Relaxed point defects in AlSiTe (R-3m)

Each is one defect in a periodic cell, named by the atoms that it adds and removes. Nearby atoms may have rearranged, and its site needn't be the most stable one. Unless it was free, the lattice is the bulk crystal's, which may come from another functional.

One Te vacancy (Al20Si20Te19), relaxed in r2SCAN:
59
Lattice="10.0181 -3.4704 0 -14.0253 5.7839 -12.0874 20.0362 6.9407 0" pbc="T T T"
Te 0.024 4.496 -10.084
Te 3.894 4.478 -10.083
Te -4.153 4.629 -10.09
Te -1.981 8.108 -10.124
Te 2 8.1 -10.14
Te 5.987 8.09 -10.136
Te 14.008 8.233 -10.09
Te 10.123 8.265 -10.089
Te 8.162 11.559 -10.092
Al 0.024 6.882 -8.855
Al 3.968 6.873 -8.862
Al 8.069 7.014 -8.875
Al 16.066 6.978 -8.871
Al 1.957 3.05 -8.814
Al -2.081 3.462 -8.842
Al 6.004 3.483 -8.84
Al -6.337 3.664 -8.813
Al 12.051 6.955 -8.845
Al 10.386 10.649 -8.812
Si 1.989 3.427 -6.392
Si -6.055 3.497 -6.385
Si -2.018 3.475 -6.405
Si 6.006 3.472 -6.403
Si 10.015 3.46 -6.419
Si 4.005 6.929 -6.426
Si 12.026 6.95 -6.41
Si 16.03 6.949 -6.436
Si 8.026 6.952 -6.438
Si 20.071 6.973 -6.391
Si -4.034 2.325 -5.709
Si 8.009 2.315 -5.669
Si 12.019 2.289 -5.709
Si 6.02 5.792 -5.694
Si 10.022 5.784 -5.694
Si 14.031 5.782 -5.701
Si 18.051 5.803 -5.724
Si -0.019 2.324 -5.621
Si 4.004 2.324 -5.625
Si 22.035 5.784 -5.624
Al 5.981 -1.149 -3.266
Al 12.021 2.291 -3.264
Al 16.035 2.321 -3.257
Al 10.013 5.787 -3.257
Al 14.035 5.787 -3.265
Al 18.048 5.8 -3.277
Al -0.016 2.331 -3.194
Al 4.009 2.323 -3.195
Al 8.016 2.312 -3.232
Al 22.034 5.781 -3.196
Te 7.98 -2.311 -1.963
Te 18.031 1.162 -1.957
Te 12.028 4.621 -1.996
Te 16.045 4.64 -1.984
Te 6.017 1.145 -1.938
Te 1.994 1.163 -1.921
Te 10.022 1.179 -1.923
Te 14.033 1.181 -1.943
Te 20.015 4.623 -1.945
Te 24.049 4.616 -1.941
